Relaxed structures: Sr2In

In Sr2In, one In atom in 9 (6-fold site) was replaced by Mg, Ag or Hg. All runs used one cell of 27 atoms, in which the atoms and the lattice relaxed.

Sr2In (P31m), relaxed in r2SCAN+D3(BJ)-ATM:
{"group": "P31m", "cell": {"a": 9.43, "c": 4.644}, "sites": [["In", "1a", 0, 0, 0.0003], ["In", "2b", "1/3", "2/3", 0.4999], ["Sr", "3c", 0, 0.2609, 0.5001], ["Sr", "3c", 0, 0.5965, 0.9999]]}

Sr2In (P31m), relaxed in HSE06:
{"group": "P31m", "cell": {"a": 9.702, "c": 4.508}, "sites": [["In", "1a", 0, 0, 0.0005], ["In", "2b", "1/3", "2/3", 0.4998], ["Sr", "3c", 0, 0.2617, 0.5], ["Sr", "3c", 0, 0.5996, 0]]}

Mg substituting for In (6-fold site) in Sr2In (P31m), 1 in 9, relaxed in r2SCAN:
{"group": "R3m", "cell": {"a": 16.262, "c": 14.481}, "sites": [["In", "3a", 0, 0, 0.0032], ["In", "3a", 0, 0, 0.6578], ["In", "18c", 0.0006, 0.3359, 0.4995], ["Mg", "3a", 0, 0, 0.3401], ["Sr", "9b", 0.0842, 0.1684, 0.8291], ["Sr", "9b", 0.0868, 0.1736, 0.1675], ["Sr", "9b", 0.0898, 0.1796, 0.5043], ["Sr", "9b", 0.1944, 0.3887, 0.0005], ["Sr", "9b", 0.1974, 0.3948, 0.3307], ["Sr", "9b", 0.2005, 0.4011, 0.6686]]}

Mg substituting for In (6-fold site) in Sr2In (P31m), 1 in 9, relaxed in PBEsol:
{"group": "R3m", "cell": {"a": 16.097, "c": 14.123}, "sites": [["In", "3a", 0, 0, 0.0029], ["In", "3a", 0, 0, 0.6576], ["In", "18c", 0.0006, 0.3357, 0.4996], ["Mg", "3a", 0, 0, 0.3402], ["Sr", "9b", 0.0845, 0.1691, 0.8291], ["Sr", "9b", 0.0869, 0.1738, 0.1677], ["Sr", "9b", 0.09, 0.1801, 0.5039], ["Sr", "9b", 0.195, 0.39, 0.0006], ["Sr", "9b", 0.1983, 0.3965, 0.3307], ["Sr", "9b", 0.2008, 0.4016, 0.6685]]}

Mg substituting for In (6-fold site) in Sr2In (P31m), 1 in 9, relaxed in r2SCAN+D3(BJ)-ATM:
{"group": "R3m", "cell": {"a": 16.186, "c": 14.363}, "sites": [["In", "3a", 0, 0, 0.0032], ["In", "3a", 0, 0, 0.6573], ["In", "18c", 0.0006, 0.336, 0.4995], ["Mg", "3a", 0, 0, 0.3407], ["Sr", "9b", 0.0843, 0.1687, 0.8289], ["Sr", "9b", 0.0868, 0.1736, 0.168], ["Sr", "9b", 0.0901, 0.1801, 0.5041], ["Sr", "9b", 0.1943, 0.3887, 0.0006], ["Sr", "9b", 0.1975, 0.3951, 0.3305], ["Sr", "9b", 0.2007, 0.4013, 0.6686]]}

Mg substituting for In (6-fold site) in Sr2In (P31m), 1 in 9, relaxed in HSE06 (doubtful: it relaxed to a cell whose proportions differ from the given one's by over 8%):
{"group": "R3m", "cell": {"a": 16.76, "c": 13.788}, "sites": [["In", "3a", 0, 0, 0.0041], ["In", "3a", 0, 0, 0.6592], ["In", "18c", 0.0005, 0.3349, 0.4997], ["Mg", "3a", 0, 0, 0.3375], ["Sr", "9b", 0.0852, 0.1705, 0.8313], ["Sr", "9b", 0.0879, 0.1759, 0.1652], ["Sr", "9b", 0.0897, 0.1793, 0.5042], ["Sr", "9b", 0.1974, 0.3948, 0.9994], ["Sr", "9b", 0.1989, 0.3979, 0.3316], ["Sr", "9b", 0.2008, 0.4015, 0.6686]]}

Ag substituting for In (6-fold site) in Sr2In (P31m), 1 in 9, relaxed in r2SCAN:
{"group": "R3m", "cell": {"a": 16.096, "c": 14.505}, "sites": [["Ag", "3a", 0, 0, 0.3362], ["In", "3a", 0, 0, 0.0062], ["In", "3a", 0, 0, 0.6571], ["In", "18c", 0.0005, 0.3347, 0.5005], ["Sr", "9b", 0.0832, 0.1664, 0.8306], ["Sr", "9b", 0.0843, 0.1685, 0.1777], ["Sr", "9b", 0.0865, 0.1729, 0.4913], ["Sr", "9b", 0.1901, 0.3803, 0.0021], ["Sr", "9b", 0.1987, 0.3975, 0.6692], ["Sr", "9b", 0.2007, 0.4013, 0.3284]]}

Ag substituting for In (6-fold site) in Sr2In (P31m), 1 in 9, relaxed in PBEsol:
{"group": "R3m", "cell": {"a": 15.896, "c": 14.213}, "sites": [["Ag", "3a", 0, 0, 0.3358], ["In", "3a", 0, 0, 0.0058], ["In", "3a", 0, 0, 0.6576], ["In", "18c", 0.0006, 0.3346, 0.5005], ["Sr", "9b", 0.0835, 0.1669, 0.8313], ["Sr", "9b", 0.0843, 0.1686, 0.1782], ["Sr", "9b", 0.0864, 0.1727, 0.49], ["Sr", "9b", 0.191, 0.382, 0.0022], ["Sr", "9b", 0.1986, 0.3971, 0.6691], ["Sr", "9b", 0.2013, 0.4026, 0.3284]]}

Ag substituting for In (6-fold site) in Sr2In (P31m), 1 in 9, relaxed in r2SCAN+D3(BJ)-ATM:
{"group": "R3m", "cell": {"a": 15.999, "c": 14.421}, "sites": [["Ag", "3a", 0, 0, 0.3363], ["In", "3a", 0, 0, 0.0062], ["In", "3a", 0, 0, 0.657], ["In", "18c", 0.0005, 0.3347, 0.5005], ["Sr", "9b", 0.0833, 0.1666, 0.8306], ["Sr", "9b", 0.0843, 0.1687, 0.178], ["Sr", "9b", 0.0866, 0.1732, 0.4911], ["Sr", "9b", 0.1901, 0.3802, 0.0021], ["Sr", "9b", 0.1988, 0.3976, 0.6691], ["Sr", "9b", 0.2007, 0.4014, 0.3284]]}

Ag substituting for In (6-fold site) in Sr2In (P31m), 1 in 9, relaxed in HSE06:
{"group": "R3m", "cell": {"a": 16.391, "c": 14.257}, "sites": [["Ag", "3a", 0, 0, 0.3371], ["In", "3a", 0, 0, 0.0047], ["In", "3a", 0, 0, 0.6578], ["In", "18c", 0.0001, 0.3346, 0.5005], ["Sr", "9b", 0.0836, 0.1672, 0.8301], ["Sr", "9b", 0.0844, 0.1689, 0.1745], ["Sr", "9b", 0.0869, 0.1738, 0.4952], ["Sr", "9b", 0.1917, 0.3834, 0.0017], ["Sr", "9b", 0.1999, 0.3998, 0.669], ["Sr", "9b", 0.2002, 0.4005, 0.3287]]}

Hg substituting for In (6-fold site) in Sr2In (P31m), 1 in 9, relaxed in r2SCAN:
{"group": "R3m", "cell": {"a": 16.169, "c": 14.412}, "sites": [["Hg", "3a", 0, 0, 0.3368], ["In", "3a", 0, 0, 0.0059], ["In", "3a", 0, 0, 0.6569], ["In", "18c", 0.0008, 0.3353, 0.5002], ["Sr", "9b", 0.0837, 0.1674, 0.8307], ["Sr", "9b", 0.0848, 0.1697, 0.1769], ["Sr", "9b", 0.0872, 0.1744, 0.4924], ["Sr", "9b", 0.1917, 0.3834, 0.002], ["Sr", "9b", 0.199, 0.3981, 0.6689], ["Sr", "9b", 0.2005, 0.4009, 0.3288]]}

Hg substituting for In (6-fold site) in Sr2In (P31m), 1 in 9, relaxed in PBEsol:
{"group": "R3m", "cell": {"a": 16.002, "c": 14.082}, "sites": [["Hg", "3a", 0, 0, 0.3371], ["In", "3a", 0, 0, 0.0051], ["In", "3a", 0, 0, 0.6574], ["In", "18c", 0.0008, 0.3352, 0.5002], ["Sr", "9b", 0.0841, 0.1682, 0.8308], ["Sr", "9b", 0.085, 0.1699, 0.1768], ["Sr", "9b", 0.0874, 0.1748, 0.4923], ["Sr", "9b", 0.1927, 0.3853, 0.0021], ["Sr", "9b", 0.1993, 0.3986, 0.6688], ["Sr", "9b", 0.201, 0.4019, 0.3289]]}

Hg substituting for In (6-fold site) in Sr2In (P31m), 1 in 9, relaxed in r2SCAN+D3(BJ)-ATM:
{"group": "R3m", "cell": {"a": 16.083, "c": 14.311}, "sites": [["Hg", "3a", 0, 0, 0.3364], ["In", "3a", 0, 0, 0.0061], ["In", "3a", 0, 0, 0.6572], ["In", "18c", 0.0009, 0.3352, 0.5002], ["Sr", "9b", 0.0838, 0.1677, 0.8312], ["Sr", "9b", 0.0851, 0.1702, 0.1768], ["Sr", "9b", 0.0872, 0.1745, 0.492], ["Sr", "9b", 0.192, 0.384, 0.0019], ["Sr", "9b", 0.1988, 0.3977, 0.669], ["Sr", "9b", 0.2006, 0.4013, 0.3289]]}

Hg substituting for In (6-fold site) in Sr2In (P31m), 1 in 9, relaxed in HSE06 (doubtful: it relaxed to a cell whose proportions differ from the given one's by over 8%):
{"group": "R3m", "cell": {"a": 16.716, "c": 13.682}, "sites": [["Hg", "3a", 0, 0, 0.3357], ["In", "3a", 0, 0, 0.0014], ["In", "3a", 0, 0, 0.6623], ["In", "18c", 0.0001, 0.334, 0.5002], ["Sr", "9b", 0.0854, 0.1708, 0.1718], ["Sr", "9b", 0.0858, 0.1716, 0.8318], ["Sr", "9b", 0.0869, 0.1738, 0.4965], ["Sr", "9b", 0.196, 0.392, 0.0013], ["Sr", "9b", 0.2, 0.4001, 0.6677], ["Sr", "9b", 0.2001, 0.4001, 0.3309]]}
